Relaxed point defects in GdPdIn (Pnma)

Each is one defect in a periodic cell, named by the atoms that it adds and removes. Nearby atoms may have rearranged, and its site needn't be the most stable one. Unless it was free, the lattice is the bulk crystal's, which may come from another functional.

One Pd vacancy (Gd24In24Pd23, net moment 0.2 μB), relaxed in r2SCAN:
71
Lattice="-7.0795 4.5582 -8.2702 7.0854 4.5487 -8.2804 -21.2324 -4.5359 -16.5336" pbc="T T T"
Gd -21.488 3.432 -30.438
In -18.728 3.426 -28.452
Gd -24.514 1.161 -26.299
Gd -17.425 1.171 -26.301
Pd -19.505 3.462 -25.808
In -15.185 3.435 -25.319
In -13.102 1.148 -24.294
In -20.186 1.164 -24.307
In -13.117 5.708 -24.294
Pd -22.972 1.14 -23.841
Pd -15.895 1.167 -23.825
Gd -10.864 3.428 -23.324
Gd -17.974 3.456 -23.329
Gd -21.486 -1.129 -22.172
Gd -14.411 3.433 -22.156
Pd -19.438 1.165 -21.665
Pd -12.345 1.166 -21.65
In -9.564 1.135 -21.216
In -16.663 1.165 -21.186
In -9.567 5.692 -21.209
In -18.73 -1.108 -20.154
In -11.67 3.43 -20.093
Pd -23.024 -1.129 -19.687
Pd -15.949 -1.121 -19.693
Pd -15.921 3.428 -19.66
Pd -8.904 3.41 -19.7
Gd -13.918 1.13 -19.213
Gd -20.973 1.166 -19.186
Gd -6.814 5.68 -19.195
Gd -10.327 1.113 -18.076
Gd -17.415 1.195 -18.014
Pd -19.491 -1.117 -17.509
Pd -5.35 3.421 -17.521
In -8.162 3.417 -17.067
In -15.204 -1.127 -17.043
In -13.105 1.206 -16.07
In -6.041 5.693 -16.032
Pd -8.829 1.15 -15.562
Pd -15.876 1.154 -15.563
Pd -1.714 5.691 -15.562
Gd -10.881 3.414 -15.016
Gd -3.791 3.416 -15.037
Gd -14.408 -1.135 -13.891
Gd -7.337 3.426 -13.907
Gd -0.251 3.415 -13.883
Pd -5.276 1.144 -13.374
Pd -12.376 1.153 -13.4
Pd -5.279 5.708 -13.387
Pd 1.791 5.691 -13.408
In -9.585 1.145 -12.91
In -2.493 5.693 -12.919
In -11.639 -1.122 -11.891
In -11.658 3.42 -11.878
In -4.582 3.43 -11.899
Pd -8.877 3.414 -11.417
Pd -1.794 3.408 -11.43
Gd -6.84 1.176 -10.93
Gd 0.261 5.704 -10.922
Gd -3.249 1.184 -9.81
Gd -10.338 1.123 -9.739
Pd -5.356 3.396 -9.255
Pd 1.746 3.414 -9.25
In -7.99 -1.129 -8.769
In -8.132 3.43 -8.768
In -1.035 3.406 -8.791
In -6.023 1.083 -7.794
Pd -1.757 1.126 -7.304
Gd -3.816 3.377 -6.793
Gd 3.286 3.401 -6.78
In -2.499 1.134 -4.647
Gd 0.259 1.14 -2.64
